Relaxed surfaces of Bi2Pd3Te2 (P3m1)

Miller indices refer to the conventional cell with roughly a = 4.2 Å, c = 10.8 Å. A slab's termination, or an adsorbate's site, needn't be the most stable one. Unless it was free, the lattice is the bulk crystal's, which may come from another functional.

A (0001) slab (2 Bi, 3 Pd and 2 Te atoms), relaxed in RPBE with the first 4 atoms held:
7
Lattice="4.2715 0 0 -2.1358 3.6992 0 0 0 22.9648" pbc="T T F"
Bi 0 2.466 6.037
Pd 0 0 7.407
Te 2.136 1.233 8.775
Pd 0 0 10.288
Bi 0 2.466 11.799
Pd 0 0 13.278
Te 2.136 1.233 14.431

A (0001) slab with O added as an adsorbate (6 Bi, 1 O, 9 Pd and 6 Te atoms), relaxed in RPBE with the first 12 atoms held:
22
Lattice="0 7.3985 0 -6.4073 3.6992 0 0 0 22.9648" pbc="T T F"
Te -2.136 1.233 6.057
Te -4.272 4.932 6.057
Te 0 4.932 6.057
Pd 0 0 7.207
Pd -2.136 3.699 7.207
Pd -4.272 7.398 7.207
Bi -4.272 2.466 8.704
Bi 0 2.466 8.704
Bi -2.136 6.165 8.704
Pd 0 0 10.177
Pd -2.136 3.699 10.177
Pd -4.272 7.398 10.177
Te -2.138 1.234 11.473
Te -4.274 4.932 11.821
Te -0.001 4.934 11.821
Pd -0.153 0.088 13.029
Pd -2.137 3.528 13.027
Pd -4.124 7.486 13.027
Bi -3.888 2.245 14.713
Bi -0.39 2.245 14.716
Bi -2.139 6.614 14.716
O -2.136 1.233 15.796

A (0001) slab (6 Bi, 9 Pd and 6 Te atoms), relaxed in RPBE with the first 12 atoms held:
21
Lattice="0 7.3985 0 -6.4073 3.6992 0 0 0 22.9648" pbc="T T F"
Te -2.136 1.233 6.057
Te -4.272 4.932 6.057
Te 0 4.932 6.057
Pd 0 0 7.207
Pd -2.136 3.699 7.207
Pd -4.272 7.398 7.207
Bi -4.272 2.466 8.704
Bi 0 2.466 8.704
Bi -2.136 6.165 8.704
Pd 0 0 10.177
Pd -2.136 3.699 10.177
Pd -4.272 7.398 10.177
Te -2.147 1.24 11.475
Te -4.289 4.943 11.804
Te -0.018 4.943 11.804
Pd -0.111 0.064 13.008
Pd -2.161 3.611 13.007
Pd -4.208 7.465 13.007
Bi -3.798 2.193 14.754
Bi -0.534 2.187 14.759
Bi -2.161 6.768 14.759

A (0001) slab with OH added as an adsorbate (6 Bi, 1 H, 1 O, 9 Pd and 6 Te atoms), relaxed in RPBE with the first 12 atoms held:
23
Lattice="0 7.3985 0 -6.4073 3.6992 0 0 0 22.9648" pbc="T T F"
Te -2.136 1.233 6.057
Te -4.272 4.932 6.057
Te 0 4.932 6.057
Pd 0 0 7.207
Pd -2.136 3.699 7.207
Pd -4.272 7.398 7.207
Bi -4.272 2.466 8.704
Bi 0 2.466 8.704
Bi -2.136 6.165 8.704
Pd 0 0 10.177
Pd -2.136 3.699 10.177
Pd -4.272 7.398 10.177
Te -6.401 8.632 11.643
Te -2.132 8.626 11.643
Te -4.274 4.934 11.667
Pd -2.199 3.736 13.084
Pd -0.003 7.314 13.1
Pd -4.199 7.444 13.099
Bi -0.03 2.486 14.349
Bi -4.265 2.47 14.498
Bi -2.135 6.158 14.498
O -0.296 2.65 16.501
H -5.956 5.934 16.967

A (0001) slab with OH added as an adsorbate (6 Bi, 1 H, 1 O, 9 Pd and 6 Te atoms), relaxed in RPBE with the first 12 atoms held:
23
Lattice="0 7.3985 0 -6.4073 3.6992 0 0 0 22.9648" pbc="T T F"
Te -2.136 1.233 6.057
Te -4.272 4.932 6.057
Te 0 4.932 6.057
Pd 0 0 7.207
Pd -2.136 3.699 7.207
Pd -4.272 7.398 7.207
Bi -4.272 2.466 8.704
Bi 0 2.466 8.704
Bi -2.136 6.165 8.704
Pd 0 0 10.177
Pd -2.136 3.699 10.177
Pd -4.272 7.398 10.177
Te -2.127 1.228 11.573
Te -0.017 4.875 11.794
Te -4.23 4.976 11.794
Pd -0.024 0.014 13.017
Pd -2.18 3.606 13.094
Pd -4.213 7.483 13.094
Bi -4.329 2.499 14.467
Bi -0.236 2.302 14.57
Bi -2.112 6.452 14.57
O -1.46 0.843 16.083
H -2.202 1.271 16.547

A (0001) slab with OH added as an adsorbate (6 Bi, 1 H, 1 O, 9 Pd and 6 Te atoms), relaxed in RPBE with the first 12 atoms held:
23
Lattice="0 7.3985 0 -6.4073 3.6992 0 0 0 22.9648" pbc="T T F"
Te -2.136 1.233 6.057
Te -4.272 4.932 6.057
Te 0 4.932 6.057
Pd 0 0 7.207
Pd -2.136 3.699 7.207
Pd -4.272 7.398 7.207
Bi -4.272 2.466 8.704
Bi 0 2.466 8.704
Bi -2.136 6.165 8.704
Pd 0 0 10.177
Pd -2.136 3.699 10.177
Pd -4.272 7.398 10.177
Te -2.133 1.232 11.51
Te -4.267 4.936 11.803
Te -0.001 4.926 11.803
Pd -0.036 0.021 13.061
Pd -2.139 3.643 13.067
Pd -4.224 7.43 13.067
Bi -4.112 2.374 14.535
Bi -0.201 2.346 14.554
Bi -2.132 6.399 14.554
O -2.104 1.215 15.853
H -2.075 1.198 16.826
